Relaxed structures: R-3c Ga2O3(0001) on R-3 MgTiO3(0001)

1 cell of Ga2O3(0001) on 1 of MgTiO3(0001), with [2-1-10] along [1-210]; the film is strained by +1.2% and +1.2% in the plane and −0.7% along its normal. The learned potential PET-MAD placed the film on the substrate, for up to three pairs of terminations. DFT then relaxed up to 6 Å on each side of the interface, with the rest of the substrate held and the rest of the film rigid, and the same atoms of each slab alone.

The interface (16 Ga, 8 Mg, 48 O and 8 Ti atoms), relaxed in r2SCAN+rVV10:
80
Lattice="5.0446 0 0 -2.5223 4.3688 0 0 0 48" pbc="T T F"
Mg 2.52 4.367 6.847
O 1.862 0.048 7.177
O 4.069 1.589 7.176
O 1.63 2.729 7.179
Ti -0.003 2.912 8.001
Ti 2.519 1.456 8.51
O 0.848 1.59 9.375
O -1.569 2.838 9.374
O 0.72 4.308 9.373
Mg 0 0.001 10.325
Mg 0 2.913 10.867
O 1.538 0.084 11.791
O 4.203 1.29 11.791
O 1.826 2.995 11.791
Ti 2.522 1.456 12.593
Ti 0 0 13.207
O 3.364 0.166 14.009
O 0.984 1.372 14.009
O 3.219 2.83 14.009
Mg 0 2.913 14.905
Mg 2.522 1.456 15.496
O -0.697 1.538 16.392
O 1.538 2.996 16.392
O -0.842 4.203 16.392
Ti 0 0 17.195
Ti 0 2.913 17.808
O 0.697 1.374 18.61
O -1.68 3.078 18.61
O 0.984 4.285 18.61
Mg 2.522 1.456 19.513
Mg 0 0 20.101
O 1.824 0.083 21.006
O 4.061 1.538 21.006
O 1.682 2.748 21.006
Ti 0 2.913 21.797
Ti 2.523 1.456 22.423
O 0.843 1.646 23.217
O -1.518 2.816 23.217
O 0.676 4.276 23.217
Mg 0 0 24.123
Ga 0 2.913 24.813
O 1.555 0.003 25.514
O 4.265 1.346 25.514
O 1.747 3.021 25.514
Ga 2.522 1.457 26.331
Ga 0 0.001 26.903
O 3.295 0.132 27.729
O 0.989 1.45 27.728
O 3.283 2.788 27.728
Ga 0 2.913 28.523
Ga 2.522 1.457 29.143
O -0.765 1.589 29.939
O 1.529 2.912 29.939
O -0.764 4.237 29.938
Ga 0 0 30.741
Ga 0 2.913 31.341
O 3.513 0.001 32.15
O 0.766 1.325 32.152
O -1.757 3.044 32.151
Ga 2.523 1.457 32.962
Ga 0 0 33.561
O 1.756 0.132 34.372
O 4.053 1.455 34.372
O 1.758 2.782 34.372
Ga 0 2.913 35.181
Ga 2.522 1.456 35.782
O 0.766 1.588 36.592
O -1.531 2.913 36.591
O 0.766 4.238 36.592
Ga 0 0.001 37.409
Ga 0 2.912 37.977
O 1.558 0.002 38.827
O 4.262 1.348 38.826
O 1.748 3.018 38.825
Ga 2.521 1.455 39.815
Ga 2.522 4.368 40.177
O 3.357 0.113 41.041
O 0.94 1.405 41.04
O 3.267 2.85 41.04
Ga 0 2.913 41.15

The strained slab of R-3c Ga2O3(0001) alone (16 Ga and 24 O atoms), relaxed in r2SCAN+rVV10:
40
Lattice="5.0446 0 0 -2.5223 4.3688 0 0 0 28.8" pbc="T T F"
O 1.58 0.053 6.628
O 4.208 1.342 6.628
Ga -0.001 2.912 6.564
O 1.777 2.974 6.629
Ga 2.522 1.456 7.486
Ga 0 0 7.848
O 3.303 0.104 8.838
O 0.961 1.455 8.838
O 3.301 2.809 8.838
Ga -0.001 2.912 9.697
Ga 2.522 1.456 10.25
O -0.773 1.589 11.074
O 1.533 2.905 11.073
O -0.761 4.244 11.074
Ga 0 0 11.877
Ga 0 2.912 12.477
O 3.513 0.001 13.287
O 0.766 1.325 13.288
O -1.757 3.044 13.288
Ga 2.522 1.457 14.098
Ga 0 0 14.697
O 1.756 0.132 15.508
O 4.053 1.455 15.508
O 1.758 2.782 15.508
Ga 0 2.913 16.318
Ga 2.522 1.456 16.918
O 0.765 1.587 17.728
O -1.531 2.913 17.727
O 0.766 4.238 17.728
Ga -0.001 0 18.545
Ga 0 2.912 19.113
O 1.558 0.002 19.963
O 4.261 1.348 19.962
O 1.747 3.018 19.962
Ga 2.521 1.455 20.951
Ga 2.522 4.368 21.313
O 3.357 0.113 22.177
O 0.94 1.404 22.176
O 3.267 2.85 22.176
Ga 0 2.913 22.286
